Relaxed structures from a DFT study of SiH3SiH2SiH2 adsorbed on Si-terminated C54-TiSi2(111)

They can include metastable forms and reference structures, such as a clean host or a free molecule. Learned potentials proposed many of the starting structures, and made any amorphous part.

A slab (H7Si51Ti24), relaxed in rev-vdW-DF2 with the first 30 atoms held:
82
Lattice="11.8869 0 0 -3.2621 11.4608 0 0 0 25" pbc="T T F"
Si 0.07 2.651 6
Si 6.014 2.651 6
Si 2.945 6.471 6
Si 8.889 6.471 6
Si -0.123 10.292 6
Si 5.82 10.292 6
Si 3.042 1.896 6.934
Si 8.986 1.896 6.934
Si -0.026 5.716 6.934
Si 5.917 5.716 6.934
Si 2.849 9.536 6.934
Si 8.792 9.536 6.934
Ti 5.072 0.384 7.256
Ti 11.016 0.384 7.256
Ti 2.004 4.204 7.256
Ti 7.947 4.204 7.256
Ti -1.065 8.024 7.256
Ti 4.879 8.024 7.256
Ti -0.968 3.448 8.19
Ti 4.975 3.448 8.19
Ti 1.907 7.269 8.19
Ti 7.85 7.269 8.19
Ti -1.162 11.089 8.19
Ti 4.782 11.089 8.19
Si 1.062 1.936 8.512
Si 7.005 1.936 8.512
Si 3.937 5.757 8.512
Si 9.88 5.757 8.512
Si 0.868 9.577 8.512
Si 6.812 9.577 8.512
Si -2.163 8.872 9.442
Si 3.801 8.856 9.447
Si 3.994 1.214 9.45
Si 9.924 1.228 9.455
Si 0.927 5.029 9.456
Si 6.86 5.029 9.451
Si 2.924 3.455 9.73
Si 8.85 3.457 9.728
Si -0.178 7.279 9.718
Si 5.796 7.276 9.726
Si 2.729 11.103 9.729
Si 8.64 11.12 9.753
Si -0.052 2.678 10.529
Si 5.886 2.695 10.547
Si 2.866 6.539 10.527
Si 8.767 6.533 10.513
Si -0.211 10.352 10.519
Si 5.705 10.36 10.517
Ti 2.008 1.193 11.125
Ti 7.931 1.183 11.139
Ti -1.097 4.988 11.11
Ti 4.866 5.004 11.133
Ti 1.805 8.826 11.119
Ti 7.724 8.815 11.127
Ti 4.932 0.471 11.881
Ti 1.895 4.277 11.887
Ti 7.774 4.266 11.89
Ti 4.715 8.091 11.873
Ti 10.861 0.465 11.998
Ti -1.175 8.056 11.984
Si 0.767 6.53 12.136
Si -2.317 10.358 12.234
Si 3.806 2.748 12.279
Si 9.717 2.761 12.268
Si 6.663 6.582 12.268
Si 3.573 10.394 12.283
Si 8.984 6.396 12.845
Si 6.137 2.619 12.913
Si 0.141 2.773 12.874
Si 3.068 6.439 12.906
Si 5.888 10.213 12.85
Si 0.048 10.265 12.873
H -0.22 7.381 13.418
H 10.842 0.416 14.157
Si -2.925 11.221 14.366
Si -1.287 7.912 14.764
H 1.241 0.782 14.983
H 7.473 8.566 15.167
H -1.363 6.548 15.397
H -0.095 8.574 15.418
Si 8.777 9.202 15.539
H 8.827 9.399 17.025

A slab (H7Si51Ti24), relaxed in rev-vdW-DF2 with the first 30 atoms held:
82
Lattice="11.8869 0 0 -3.2621 11.4608 0 0 0 25" pbc="T T F"
Si 0.07 2.651 6
Si 6.014 2.651 6
Si 2.945 6.471 6
Si 8.889 6.471 6
Si -0.123 10.292 6
Si 5.82 10.292 6
Si 3.042 1.896 6.934
Si 8.986 1.896 6.934
Si -0.026 5.716 6.934
Si 5.917 5.716 6.934
Si 2.849 9.536 6.934
Si 8.792 9.536 6.934
Ti 5.072 0.384 7.256
Ti 11.016 0.384 7.256
Ti 2.004 4.204 7.256
Ti 7.947 4.204 7.256
Ti -1.065 8.024 7.256
Ti 4.879 8.024 7.256
Ti -0.968 3.448 8.19
Ti 4.975 3.448 8.19
Ti 1.907 7.269 8.19
Ti 7.85 7.269 8.19
Ti -1.162 11.089 8.19
Ti 4.782 11.089 8.19
Si 1.062 1.936 8.512
Si 7.005 1.936 8.512
Si 3.937 5.757 8.512
Si 9.88 5.757 8.512
Si 0.868 9.577 8.512
Si 6.812 9.577 8.512
Si 9.936 1.206 9.447
Si 4.003 1.214 9.456
Si 0.912 5.034 9.452
Si 6.874 5.029 9.461
Si -2.144 8.849 9.455
Si 3.807 8.845 9.459
Si 2.911 3.455 9.747
Si 8.868 3.45 9.72
Si -0.148 7.277 9.734
Si 5.801 7.268 9.728
Si 2.73 11.088 9.732
Si 8.67 11.097 9.722
Si 5.91 2.708 10.544
Si 2.813 6.5 10.529
Si 8.766 6.523 10.545
Si -0.241 10.331 10.541
Si 5.695 10.335 10.546
Si -0.033 2.73 10.602
Ti 1.997 1.176 11.114
Ti 7.946 1.185 11.124
Ti -1.087 5.01 11.113
Ti 4.866 5.003 11.135
Ti 1.8 8.819 11.124
Ti 7.74 8.821 11.124
Ti 4.943 0.435 11.895
Ti 10.866 0.411 11.887
Ti 7.836 4.251 11.902
Ti -1.214 8.087 11.899
Ti 4.76 8.092 11.888
Ti 1.865 4.252 11.983
Si 3.845 2.729 12.211
Si 9.86 2.756 12.215
Si -2.313 10.377 12.24
Si 0.732 6.577 12.257
Si 6.699 6.555 12.264
Si 3.632 10.386 12.257
Si 6.173 2.586 12.905
Si 9.038 6.413 12.906
Si 3.073 6.508 12.87
Si 5.966 10.235 12.916
Si 0.015 10.253 12.905
Si 0.295 2.285 12.998
H 2.197 4.491 13.909
Si 1.285 3.484 14.703
H 4.839 4.751 15.144
H 3.336 1.149 15.247
H 0.367 4.378 15.48
Si 2.899 2.37 15.992
Si 4.681 3.867 16.339
H 5.969 3.151 16.587
H 2.291 1.948 17.293
H 4.362 4.722 17.524

A slab (H7Si51Ti24), relaxed in rev-vdW-DF2 with the first 30 atoms held:
82
Lattice="11.8869 0 0 -3.2621 11.4608 0 0 0 25" pbc="T T F"
Si 0.07 2.651 6
Si 6.014 2.651 6
Si 2.945 6.471 6
Si 8.889 6.471 6
Si -0.123 10.292 6
Si 5.82 10.292 6
Si 3.042 1.896 6.934
Si 8.986 1.896 6.934
Si -0.026 5.716 6.934
Si 5.917 5.716 6.934
Si 2.849 9.536 6.934
Si 8.792 9.536 6.934
Ti 5.072 0.384 7.256
Ti 11.016 0.384 7.256
Ti 2.004 4.204 7.256
Ti 7.947 4.204 7.256
Ti -1.065 8.024 7.256
Ti 4.879 8.024 7.256
Ti -0.968 3.448 8.19
Ti 4.975 3.448 8.19
Ti 1.907 7.269 8.19
Ti 7.85 7.269 8.19
Ti -1.162 11.089 8.19
Ti 4.782 11.089 8.19
Si 1.062 1.936 8.512
Si 7.005 1.936 8.512
Si 3.937 5.757 8.512
Si 9.88 5.757 8.512
Si 0.868 9.577 8.512
Si 6.812 9.577 8.512
Si 3.994 1.221 9.446
Si 9.924 1.23 9.442
Si 3.764 8.853 9.443
Si 0.92 5.029 9.457
Si 6.868 5.031 9.469
Si -2.142 8.858 9.454
Si 2.913 3.458 9.718
Si 8.863 3.462 9.734
Si -0.143 7.284 9.737
Si 2.725 11.111 9.739
Si 8.641 11.103 9.722
Si 5.756 7.279 9.756
Si -0.053 2.683 10.537
Si 5.888 2.706 10.545
Si 2.828 6.538 10.519
Si 8.803 6.527 10.511
Si 5.667 10.337 10.459
Si -0.199 10.359 10.525
Ti 2.008 1.191 11.12
Ti 7.927 1.179 11.131
Ti -1.089 4.989 11.139
Ti 4.857 5.006 11.125
Ti 7.72 8.813 11.099
Ti 1.799 8.827 11.163
Ti 4.902 0.468 11.884
Ti 1.861 4.271 11.883
Ti 7.81 4.262 11.9
Ti -1.204 8.102 11.885
Ti 10.919 0.458 11.973
Ti 4.708 8.104 11.997
Si -2.331 10.353 12.168
Si 9.734 2.726 12.26
Si 3.808 2.767 12.26
Si 0.698 6.563 12.268
Si 3.58 10.432 12.307
Si 6.66 6.533 12.382
Si 5.9 10.321 12.746
Si 6.141 2.623 12.905
Si 0.18 2.688 12.895
Si 3.006 6.399 12.86
Si 9.036 6.438 12.863
Si -0.019 10.274 12.898
H 8.656 11.179 13.365
H 4.65 8.178 14.076
Si 6.006 7.512 14.45
Si 7.15 11.404 14.722
H 9.116 0.499 15.255
H 8.785 8.742 15.31
H 5.536 6.445 15.4
H 11.48 0.685 15.487
Si 7.355 9.154 15.499
H 7.055 9.097 16.968

A slab (H7Si51Ti24), relaxed in rev-vdW-DF2 with the first 30 atoms held:
82
Lattice="11.8869 0 0 -3.2621 11.4608 0 0 0 25" pbc="T T F"
Si 0.07 2.651 6
Si 6.014 2.651 6
Si 2.945 6.471 6
Si 8.889 6.471 6
Si -0.123 10.292 6
Si 5.82 10.292 6
Si 3.042 1.896 6.934
Si 8.986 1.896 6.934
Si -0.026 5.716 6.934
Si 5.917 5.716 6.934
Si 2.849 9.536 6.934
Si 8.792 9.536 6.934
Ti 5.072 0.384 7.256
Ti 11.016 0.384 7.256
Ti 2.004 4.204 7.256
Ti 7.947 4.204 7.256
Ti -1.065 8.024 7.256
Ti 4.879 8.024 7.256
Ti -0.968 3.448 8.19
Ti 4.975 3.448 8.19
Ti 1.907 7.269 8.19
Ti 7.85 7.269 8.19
Ti -1.162 11.089 8.19
Ti 4.782 11.089 8.19
Si 1.062 1.936 8.512
Si 7.005 1.936 8.512
Si 3.937 5.757 8.512
Si 9.88 5.757 8.512
Si 0.868 9.577 8.512
Si 6.812 9.577 8.512
Si 3.993 1.206 9.447
Si 9.947 1.214 9.456
Si 0.93 5.029 9.461
Si 6.856 5.034 9.452
Si -2.136 8.845 9.459
Si 3.799 8.849 9.455
Si 2.925 3.45 9.72
Si 8.854 3.455 9.747
Si -0.143 7.268 9.728
Si 5.795 7.277 9.734
Si 2.726 11.097 9.722
Si 8.674 11.088 9.732
Si -0.033 2.708 10.544
Si 2.823 6.523 10.545
Si 8.757 6.5 10.529
Si -0.249 10.335 10.546
Si 5.703 10.331 10.541
Si 5.911 2.73 10.602
Ti 2.003 1.185 11.124
Ti 7.94 1.176 11.114
Ti -1.077 5.003 11.135
Ti 4.857 5.01 11.113
Ti 1.797 8.821 11.124
Ti 7.744 8.819 11.124
Ti 4.922 0.411 11.887
Ti 10.886 0.435 11.896
Ti 1.892 4.25 11.903
Ti -1.183 8.091 11.888
Ti 4.729 8.087 11.899
Ti 7.808 4.252 11.983
Si 9.789 2.729 12.212
Si 3.916 2.756 12.215
Si 3.63 10.377 12.24
Si 0.755 6.555 12.264
Si 6.675 6.577 12.257
Si -2.311 10.386 12.257
Si 0.23 2.586 12.905
Si 3.094 6.413 12.906
Si 9.017 6.508 12.87
Si 0.022 10.235 12.916
Si 5.958 10.253 12.905
Si 6.238 2.285 12.998
H 8.14 4.49 13.909
Si 7.226 3.485 14.703
H -1.107 4.752 15.146
H 9.275 1.149 15.255
H 6.308 4.38 15.478
Si 8.838 2.372 15.996
Si 10.623 3.868 16.341
H 0.023 3.148 16.585
H 8.229 1.955 17.298
H 10.308 4.722 17.526

A slab (H7Si51Ti24), relaxed in rev-vdW-DF2 with the first 30 atoms held:
82
Lattice="11.8869 0 0 -3.2621 11.4608 0 0 0 25" pbc="T T F"
Si 0.07 2.651 6
Si 6.014 2.651 6
Si 2.945 6.471 6
Si 8.889 6.471 6
Si -0.123 10.292 6
Si 5.82 10.292 6
Si 3.042 1.896 6.934
Si 8.986 1.896 6.934
Si -0.026 5.716 6.934
Si 5.917 5.716 6.934
Si 2.849 9.536 6.934
Si 8.792 9.536 6.934
Ti 5.072 0.384 7.256
Ti 11.016 0.384 7.256
Ti 2.004 4.204 7.256
Ti 7.947 4.204 7.256
Ti -1.065 8.024 7.256
Ti 4.879 8.024 7.256
Ti -0.968 3.448 8.19
Ti 4.975 3.448 8.19
Ti 1.907 7.269 8.19
Ti 7.85 7.269 8.19
Ti -1.162 11.089 8.19
Ti 4.782 11.089 8.19
Si 1.062 1.936 8.512
Si 7.005 1.936 8.512
Si 3.937 5.757 8.512
Si 9.88 5.757 8.512
Si 0.868 9.577 8.512
Si 6.812 9.577 8.512
Si 3.995 1.203 9.447
Si 0.938 5.025 9.448
Si 3.78 8.874 9.441
Si 9.939 1.217 9.458
Si 6.871 5.039 9.453
Si -2.18 8.868 9.496
Si 2.916 3.441 9.722
Si 8.86 3.458 9.715
Si -0.145 7.262 9.709
Si 5.77 7.292 9.71
Si 2.73 11.106 9.726
Si 8.682 11.108 9.746
Si -0.044 2.702 10.542
Si 5.878 2.682 10.55
Si 2.827 6.54 10.521
Si -0.267 10.327 10.524
Si 5.712 10.326 10.539
Si 8.804 6.581 10.582
Ti 1.999 1.201 11.105
Ti 7.924 1.181 11.116
Ti -1.067 5.01 11.11
Ti 4.831 4.975 11.095
Ti 1.78 8.829 11.119
Ti 7.708 8.841 11.461
Ti 4.936 0.452 11.867
Ti 10.908 0.481 11.881
Ti 7.799 4.179 11.884
Ti 1.879 4.263 11.894
Ti -1.17 8.083 11.909
Si 6.711 6.424 12.049
Ti 4.781 8.094 11.962
Si 3.828 2.736 12.247
Si 9.784 2.728 12.218
Si 0.751 6.548 12.253
Si 3.58 10.378 12.287
Si -2.298 10.489 12.342
Si 0.229 2.632 12.909
Si 6.157 2.565 12.923
Si 3.081 6.42 12.857
Si 0.034 10.3 12.872
Si 5.856 10.526 12.904
Si 9.144 6.005 12.974
H -1.146 8.162 13.726
H 4.841 7.857 13.81
Si 9.04 8.244 13.772
Si 6.469 8.213 13.985
H 6.768 6.899 14.696
H 9.124 8.561 15.239
Si 6.237 9.69 15.867
H 4.889 10.338 15.912
H 7.298 10.738 15.937
H 6.369 8.799 17.066
